Relaxed structures: Cu(111) on HfO2(111) (baddeleyite structure)

The metal film is strained to fit the substrate, and the learned potential PET-MAD placed it. DFT then relaxed the substrate's upper half and the film's two nearest planes, with the rest of the film rigid.

The substrate's slab alone (12 Hf and 24 O atoms), relaxed in r2SCAN+rVV10:
36
Lattice="7.2666 0 0 -3.1012 6.7019 0 0 0 26.7831" pbc="T T F"
O 3.306 3.54 5.5
O -1.061 2.864 5.762
O 1.013 5.406 5.832
O -2.454 6.222 6.024
Hf 2.962 5.239 6.432
Hf -0.739 4.831 6.505
Hf 4.325 2.302 6.684
Hf 0.366 1.568 6.77
O 5.73 0.674 7.08
O 2.417 1.566 7.152
O 4.611 4.088 7.614
O 0.294 3.426 7.744
O -0.493 5.786 8.302
O 2.439 5.121 8.471
O 0.431 0.906 8.705
O 4.34 1.839 8.887
Hf 5.83 0.379 9.336
Hf 2.438 0.87 9.251
Hf 0.58 4.411 9.484
Hf 3.976 3.911 9.625
O 2.12 2.938 9.939
O -1.277 3.876 10.133
O 0.872 6.367 10.354
O 3.803 5.709 10.532
O 6.12 1.36 11.09
O 1.801 0.697 11.213
O 4.008 3.23 11.7
O 0.701 4.105 11.739
Hf 2.099 2.476 12.145
Hf -1.201 3.216 12.067
Hf 4.056 6.659 12.323
Hf 0.361 6.244 12.393
O -1.483 5.262 12.806
O 2.307 6.079 13.001
O 0.22 1.923 13.073
O 3.118 1.24 13.326

The strained film alone (36 Cu atoms), relaxed in r2SCAN+rVV10:
36
Lattice="7.2666 0 0 -3.1012 6.7019 0 0 0 26.7831" pbc="T T F"
Cu -0.598 2.197 15.31
Cu 1.824 2.197 15.31
Cu 4.246 2.197 15.31
Cu -1.632 4.431 15.31
Cu 0.79 4.431 15.31
Cu 3.212 4.431 15.31
Cu -2.666 6.665 15.31
Cu -0.244 6.665 15.31
Cu 2.179 6.665 15.31
Cu 1.588 0.801 17.351
Cu 4.01 0.801 17.351
Cu 6.432 0.801 17.351
Cu 0.554 3.035 17.351
Cu 2.976 3.035 17.351
Cu 5.399 3.035 17.351
Cu -0.48 5.269 17.351
Cu 1.943 5.269 17.351
Cu 4.365 5.269 17.351
Cu 0.302 1.649 19.395
Cu 2.724 1.649 19.395
Cu 5.147 1.649 19.395
Cu -0.732 3.883 19.395
Cu 1.691 3.883 19.395
Cu 4.113 3.883 19.395
Cu -1.765 6.117 19.395
Cu 0.657 6.117 19.395
Cu 3.079 6.117 19.395
Cu 0.184 0.16 21.451
Cu 2.606 0.16 21.451
Cu 5.028 0.16 21.451
Cu -0.85 2.394 21.451
Cu 1.572 2.394 21.451
Cu 3.995 2.394 21.451
Cu -1.884 4.628 21.451
Cu 0.539 4.628 21.451
Cu 2.961 4.628 21.451
